Relaxed crystal structures

Sb2Se3 (P21/c), relaxed in r2SCAN+rVV10:
{"group": "P2_1/n", "cell": {"a": 13.079, "b": 10.231, "c": 4.283, "beta": 90.54}, "sites": [["Sb", "4e", 0.2601, 0.1818, 0.8959], ["Sb", "4e", 0.4888, 0.3254, 0.395], ["Se", "4e", 0.3985, 0.1061, 0.4951], ["Se", "4e", 0.3451, 0.4093, -0.0008], ["Se", "4e", 0.1203, 0.298, 0.5289]]}

P2O3 (P21), relaxed in r2SCAN+rVV10:
{"group": "P2_1", "cell": {"a": 4.897, "b": 6.801, "c": 21.728, "beta": 94.15}, "sites": [["P", "2a", 0.2467, 0.288, -0.0102], ["P", "2a", 0.7281, 0.1449, -0.0681], ["P", "2a", 0.8209, 0.6564, 0.2215], ["P", "2a", 0.3388, 0.8053, 0.277], ["P", "2a", 0.314, 0.1536, 0.1992], ["P", "2a", 0.7955, 0.3031, 0.1415], ["P", "2a", 0.8786, 0.9045, 0.4514], ["P", "2a", 0.8882, 0.4044, 0.4549], ["P", "2a", 0.5845, 0.1581, 0.4531], ["P", "2a", 0.5849, 0.6509, 0.4532], ["O", "2a", 0.9817, 0.2855, -0.0561], ["O", "2a", 0.4822, 0.2855, -0.0561], ["O", "2a", 0.7472, 0.0116, -0.0088], ["O", "2a", 0.7085, 0.0556, -0.129], ["O", "2a", 0.2625, 0.1453, 0.039], ["O", "2a", 0.0847, 0.6611, 0.2678], ["O", "2a", 0.5863, 0.6606, 0.2676], ["O", "2a", 0.3186, 0.9265, 0.2141], ["O", "2a", 0.3575, 0.9171, 0.3333], ["O", "2a", 0.8055, 0.8025, 0.1732], ["O", "2a", 0.0484, 0.1624, 0.1533], ["O", "2a", 0.5502, 0.1623, 0.1533], ["O", "2a", 0.8148, 0.4343, 0.2013], ["O", "2a", 0.7759, 0.3934, 0.0807], ["O", "2a", 0.3307, 0.2886, 0.2505]]}

P2O3 (P21/m), relaxed in r2SCAN+rVV10:
{"group": "P2_1/m", "cell": {"a": 6.362, "b": 6.71, "c": 7.789, "beta": 101.33}, "sites": [["P", "2e", 0.3688, 0.25, -0.0012], ["P", "2e", 0.3736, 0.25, 0.6209], ["P", "4f", 0.0357, 0.4696, 0.7534], ["O", "2e", 0.4887, 0.25, 0.8297], ["O", "2e", 0.9191, 0.25, 0.7333], ["O", "4f", 0.2027, 0.4382, -0.0565], ["O", "4f", 0.2066, 0.4387, 0.6207]]}

P2O3 (P21), relaxed in r2SCAN+rVV10:
{"group": "P2_1", "cell": {"a": 4.916, "b": 7.114, "c": 20.877, "beta": 93.55}, "sites": [["P", "2a", 0.2485, 0.3095, -0.0055], ["P", "2a", 0.7322, 0.1697, -0.0677], ["P", "2a", 0.8062, 0.7116, 0.2239], ["P", "2a", 0.3219, 0.8543, 0.2856], ["P", "2a", 0.3068, 0.2095, 0.212], ["P", "2a", 0.7896, 0.3531, 0.1495], ["P", "2a", 0.5801, 0.2345, 0.4508], ["P", "2a", 0.6308, 0.5174, 0.4129], ["P", "2a", 0.897, 0.288, 0.3842], ["P", "2a", 0.9389, 0.4004, 0.4818], ["O", "2a", -0.0156, 0.3021, -0.0526], ["O", "2a", 0.488, 0.3022, -0.0525], ["O", "2a", 0.7474, 0.0271, -0.01], ["O", "2a", 0.7149, 0.0969, -0.133], ["O", "2a", 0.2622, 0.1763, 0.0467], ["O", "2a", 0.0661, 0.721, 0.2722], ["O", "2a", 0.5652, 0.7189, 0.2702], ["O", "2a", 0.3063, 0.9903, 0.2249], ["O", "2a", 0.3408, 0.9396, 0.3482], ["O", "2a", 0.7954, 0.8473, 0.1722], ["O", "2a", 0.0422, 0.2217, 0.165], ["O", "2a", 0.547, 0.2196, 0.165], ["O", "2a", 0.8046, 0.4953, 0.2072], ["O", "2a", 0.7718, 0.4253, 0.0842], ["O", "2a", 0.3241, 0.3367, 0.266]]}
